Relaxed point defects in NiGe (P213)

Each is one defect in a periodic cell, named by the atoms that it adds and removes. Nearby atoms may have rearranged, and its site needn't be the most stable one. Unless it was free, the lattice is the bulk crystal's, which may come from another functional.

As in place of one Ni atom (AsGe32Ni31), relaxed in r2SCAN:
64
Lattice="9.3433 0 0 0 9.3433 0 0 0 9.3433" pbc="T T T"
As 0.206 0.206 0.206
Ge 7.206 8.787 0.403
Ni 5.136 0.573 0.516
Ge 7.441 4.25 0.46
Ge 2.782 4.278 0.468
Ni 5.159 5.208 0.515
Ge 2.796 8.993 0.457
Ni 0.516 5.136 0.573
Ni 4.19 7.514 1.848
Ge 1.936 1.936 1.936
Ge 6.65 1.903 1.886
Ni 4.234 2.896 1.87
Ge 1.886 6.65 1.903
Ge 6.556 6.551 1.941
Ni 8.788 7.398 1.937
Ni 8.845 2.94 1.952
Ge 4.278 0.468 2.782
Ge 8.993 0.457 2.796
Ni 6.495 4.166 2.846
Ge 4.244 5.127 2.78
Ge 8.936 5.126 2.832
Ni 6.531 8.867 2.779
Ni 1.87 4.234 2.896
Ni 1.952 8.845 2.94
Ni 7.514 1.848 4.19
Ni 2.896 1.87 4.234
Ge 5.127 2.78 4.244
Ni 2.846 6.495 4.166
Ni 7.51 6.507 4.201
Ge 0.46 7.441 4.25
Ge 5.104 7.453 4.222
Ge 0.468 2.782 4.278
Ge 7.442 8.884 5.024
Ni 0.573 0.516 5.136
Ge 2.78 4.244 5.127
Ge 7.453 4.222 5.104
Ge 2.832 8.936 5.126
Ni 5.208 0.515 5.159
Ni 0.515 5.159 5.208
Ni 5.174 5.174 5.174
Ni 4.166 2.846 6.495
Ni 8.867 2.779 6.531
Ni 8.821 7.416 6.471
Ni 4.201 7.51 6.507
Ge 1.903 1.886 6.65
Ge 6.551 1.941 6.556
Ge 1.941 6.556 6.551
Ge 6.557 6.557 6.557
Ge 8.787 0.403 7.206
Ge 4.25 0.46 7.441
Ge 8.884 5.024 7.442
Ni 1.937 8.788 7.398
Ni 6.471 8.821 7.416
Ni 1.848 4.19 7.514
Ni 6.507 4.201 7.51
Ge 4.222 5.104 7.453
Ni 7.398 1.937 8.788
Ni 2.94 1.952 8.845
Ni 7.416 6.471 8.821
Ge 0.403 7.206 8.787
Ge 5.126 2.832 8.936
Ni 2.779 6.531 8.867
Ge 5.024 7.442 8.884
Ge 0.457 2.796 8.993

As in place of one Ge atom (AsGe31Ni32), relaxed in r2SCAN:
64
Lattice="9.3433 0 0 0 9.3433 0 0 0 9.3433" pbc="T T T"
Ge 7.441 4.234 0.435
Ge 2.777 4.265 0.43
Ge 2.757 8.904 0.424
Ge 7.429 8.903 0.422
Ni 0.456 0.456 0.456
Ni 5.177 0.496 0.503
Ni 0.503 5.177 0.496
Ni 5.186 5.187 0.5
Ni 8.851 2.835 1.834
Ni 4.216 2.856 1.826
Ni 4.164 7.513 1.833
Ni 8.837 7.504 1.824
As 1.924 1.924 1.924
Ge 6.587 1.904 1.899
Ge 1.899 6.587 1.904
Ge 6.579 6.571 1.904
Ge 4.265 0.43 2.777
Ge 8.904 0.424 2.757
Ni 6.508 4.166 2.848
Ge 4.246 5.106 2.767
Ge 8.908 5.104 2.762
Ni 6.515 8.826 2.834
Ni 1.834 8.851 2.835
Ni 1.826 4.216 2.856
Ni 2.856 1.826 4.216
Ni 7.513 1.833 4.164
Ge 5.106 2.767 4.246
Ni 2.848 6.508 4.166
Ni 7.517 6.503 4.164
Ge 0.435 7.441 4.234
Ge 5.105 7.44 4.244
Ge 0.43 2.777 4.265
Ge 2.767 4.246 5.106
Ge 7.44 4.244 5.105
Ge 2.762 8.908 5.104
Ge 7.442 8.913 5.094
Ni 0.496 0.503 5.177
Ni 5.187 0.5 5.186
Ni 0.5 5.186 5.187
Ni 5.18 5.18 5.18
Ni 4.166 2.848 6.508
Ni 8.826 2.834 6.515
Ni 4.164 7.517 6.503
Ni 8.832 7.503 6.498
Ge 1.904 1.899 6.587
Ge 6.571 1.904 6.579
Ge 1.904 6.579 6.571
Ge 6.576 6.576 6.576
Ge 4.234 0.435 7.441
Ge 8.903 0.422 7.429
Ge 4.244 5.105 7.44
Ge 8.913 5.094 7.442
Ni 1.833 4.164 7.513
Ni 6.503 4.164 7.517
Ni 1.824 8.837 7.504
Ni 6.498 8.832 7.503
Ni 7.504 1.824 8.837
Ni 2.834 6.515 8.826
Ni 7.503 6.498 8.832
Ni 2.835 1.834 8.851
Ge 0.424 2.757 8.904
Ge 5.104 2.762 8.908
Ge 0.422 7.429 8.903
Ge 5.094 7.442 8.913
